Relaxed surfaces of SnClI (Pca21)

Miller indices refer to the conventional cell with roughly a = 6.8 Å, b = 8.2 Å, c = 6.6 Å. A slab's termination, or an adsorbate's site, needn't be the most stable one. Unless it was free, the lattice is the bulk crystal's, which may come from another functional.

A (010) slab (8 Cl, 8 I and 8 Sn atoms), relaxed in r2SCAN+rVV10:
24
Lattice="6.7214 0 0 0 6.8689 0 0 0 28.8505" pbc="T T F"
I 4.512 0.314 7.034
I 1.151 3.121 7.034
Sn 1.718 0.479 8.407
Sn 5.078 2.955 8.407
Cl 6.409 1.675 10.186
Cl 3.048 1.759 10.186
Cl 6.408 5.105 10.18
Cl 3.047 5.198 10.18
Sn 1.666 3.9 11.953
Sn 5.026 6.404 11.953
I 4.534 3.699 13.247
I 1.173 6.605 13.247
I 4.534 0.264 15.604
I 1.173 3.17 15.604
Sn 1.666 0.465 16.897
Sn 5.026 2.969 16.897
Cl 6.408 1.671 18.67
Cl 3.047 1.764 18.67
Cl 6.409 5.11 18.665
Cl 3.048 5.194 18.665
Sn 1.718 3.913 20.443
Sn 5.078 6.39 20.443
I 4.512 3.748 21.817
I 1.151 6.555 21.817

A (010) slab (8 Cl, 8 I and 8 Sn atoms), relaxed in r2SCAN+rVV10:
24
Lattice="6.7214 0 0 0 6.8689 0 0 0 31.228" pbc="T T F"
Cl 6.314 5.148 7.07
Cl 2.954 5.155 7.07
Sn 1.278 4.117 8.791
Sn 4.639 6.187 8.791
I 4.621 3.637 10.145
I 1.261 6.667 10.145
I 4.663 0.275 12.549
I 1.303 3.159 12.549
Sn 1.835 0.438 13.851
Sn 5.196 2.997 13.851
Cl 3.176 1.749 15.638
Cl 6.537 1.686 15.638
Cl 6.537 5.12 15.59
Cl 3.176 5.183 15.59
Sn 1.835 3.872 17.377
Sn 5.196 6.431 17.377
I 4.663 3.71 18.679
I 1.303 6.594 18.679
I 4.621 0.202 21.083
I 1.261 3.232 21.083
Sn 1.278 0.682 22.437
Sn 4.639 2.752 22.437
Cl 2.954 1.721 24.158
Cl 6.314 1.713 24.158

A (120) slab (16 Cl, 16 I and 16 Sn atoms), relaxed in r2SCAN+rVV10:
48
Lattice="6.7214 0 0 0 16.1338 0 0 0 30.002" pbc="T T F"
I 4.487 16.073 7.076
Sn 1.708 15.416 8.327
Cl 6.401 12.336 8.522
I 1.156 2.218 8.634
Cl 3.038 12.457 8.551
Sn 1.527 10.599 9.561
Sn 5.075 1.31 9.677
Cl 6.411 15.381 10.408
I 4.519 9.63 10.51
Cl 3.048 15.436 10.492
Sn 4.896 12.586 10.595
I 4.538 5.431 10.687
Sn 1.724 4.839 12.014
I 1.197 12.133 11.993
I 1.186 7.875 12.176
Cl 6.444 2.128 12.322
Cl 3.083 2.192 12.362
Sn 5.075 7.08 13.145
Sn 1.68 0.16 13.222
Cl 6.432 5.051 14.094
Cl 3.073 5.103 14.163
I 4.561 15.49 14.18
I 4.567 11.337 14.294
Sn 5.074 2.362 14.509
Sn 1.714 10.749 15.493
I 1.206 1.774 15.708
Cl 6.434 8.008 15.839
I 1.2 13.754 15.822
Cl 3.071 8.06 15.908
Sn 5.041 12.95 16.78
Sn 1.714 6.031 16.857
Cl 6.444 10.918 17.64
Cl 3.083 10.983 17.68
I 4.547 5.236 17.826
I 4.558 0.977 18.009
Sn 5.085 8.272 17.988
I 1.178 7.68 19.315
Sn 1.535 0.524 19.407
I 1.158 3.481 19.492
Cl 6.408 13.808 19.51
Cl 3.051 13.863 19.594
Sn 1.715 11.801 20.325
Sn 4.888 2.512 20.441
I 4.517 10.892 21.368
Cl 6.399 0.654 21.451
Cl 3.04 0.774 21.48
Sn 5.068 13.829 21.675
I 1.126 13.172 22.926

A (110) slab (12 Cl, 12 I and 12 Sn atoms), relaxed in r2SCAN+rVV10:
36
Lattice="6.7214 0 0 0 10.8973 0 0 0 28.3726" pbc="T T F"
I 4.506 10.226 7.1
Cl 6.425 6.409 7.332
Cl 3.069 6.509 7.386
Sn 1.592 4.416 7.736
Sn 1.693 9.2 8.119
I 4.528 3.233 8.352
I 1.18 1.057 9.32
Sn 4.984 5.999 9.426
Sn 5.055 0.002 9.953
Cl 6.413 8.661 10.094
Cl 3.053 8.658 10.197
I 1.205 5.074 10.537
I 4.558 3.597 12.459
Cl 6.433 10.846 12.81
Cl 3.069 10.886 12.869
Sn 1.665 8.699 13.029
Sn 1.679 2.669 13.449
I 4.548 7.587 13.686
I 1.187 5.402 14.686
Sn 5.04 10.32 14.924
Sn 5.026 4.29 15.343
Cl 6.43 2.104 15.504
Cl 3.072 2.143 15.563
I 1.198 9.392 15.914
I 4.565 7.916 17.836
Cl 6.414 4.331 18.176
Cl 3.052 4.328 18.278
Sn 1.695 2.09 18.419
Sn 1.623 6.991 18.947
I 4.541 1.035 19.052
I 1.167 9.756 20.021
Sn 5.054 3.789 20.254
Sn 4.953 8.573 20.637
Cl 6.43 6.48 20.987
Cl 3.064 6.58 21.041
I 1.145 2.763 21.273

A (210) slab (16 Cl, 16 I and 16 Sn atoms), relaxed in r2SCAN+rVV10:
48
Lattice="6.7214 0 0 0 18.2608 0 0 0 28.8012" pbc="T T F"
I 4.519 17.207 7.067
Sn 1.588 15.982 7.898
Sn 1.605 3.758 9.131
I 4.548 2.401 9.401
Cl 3.083 5.845 9.449
Cl 6.443 5.763 9.359
Cl 6.426 14.772 9.443
Cl 3.077 14.754 9.553
I 1.201 18.22 9.704
Sn 4.967 16.854 9.96
I 4.501 9.533 10.306
Sn 1.669 8.236 11.005
Sn 4.979 4.72 11.21
I 1.216 3.525 11.99
Sn 1.673 14.135 12.391
Cl 6.421 7.118 12.711
Cl 3.065 7.101 12.803
I 4.55 12.879 12.765
Cl 6.444 16.227 12.754
Cl 3.09 16.271 12.81
I 1.178 10.507 12.928
Sn 5.021 9.268 13.209
I 4.567 1.601 13.462
Sn 1.707 0.426 14.135
Sn 5.068 15.164 14.666
I 1.206 13.989 15.339
Sn 1.66 6.322 15.592
I 4.539 5.082 15.873
I 1.19 2.71 16.036
Cl 6.426 8.489 15.998
Cl 3.084 17.623 16.047
Cl 6.451 17.58 15.992
Cl 3.06 8.472 16.09
Sn 5.034 1.455 16.41
I 4.577 12.065 16.811
Sn 1.618 10.87 17.592
Sn 5.03 7.354 17.796
I 1.14 6.057 18.495
Sn 1.607 16.997 18.841
I 4.562 15.631 19.097
Cl 6.438 0.836 19.248
Cl 3.065 0.818 19.358
Cl 6.444 9.745 19.352
Cl 3.082 9.827 19.442
I 1.187 13.189 19.401
Sn 4.966 11.831 19.671
Sn 4.949 17.869 20.904
I 1.158 16.644 21.734

A (100) slab (8 Cl, 8 I and 8 Sn atoms), relaxed in r2SCAN+rVV10:
24
Lattice="6.7214 0 0 0 8.4598 0 0 0 27.4714" pbc="T T F"
I 4.502 1.072 7.087
Sn 1.611 2.539 7.345
Cl 6.424 4.255 8.301
Cl 3.076 4.323 8.403
Sn 4.982 2.548 9.605
I 1.196 1.183 9.877
I 4.548 7.32 10.604
Sn 1.671 5.959 10.762
Cl 6.438 4.224 11.934
Cl 3.081 4.198 11.999
Sn 5.045 5.993 13.228
I 1.196 7.3 13.406
I 4.556 1.16 14.065
Sn 1.684 2.467 14.243
Cl 3.078 4.236 15.537
Cl 6.441 4.262 15.472
Sn 5.031 2.501 16.71
I 1.188 1.14 16.867
I 4.557 7.277 17.594
Sn 1.621 5.912 17.867
Cl 6.437 4.137 19.068
Cl 3.064 4.205 19.17
Sn 4.972 5.921 20.127
I 1.141 7.388 20.384
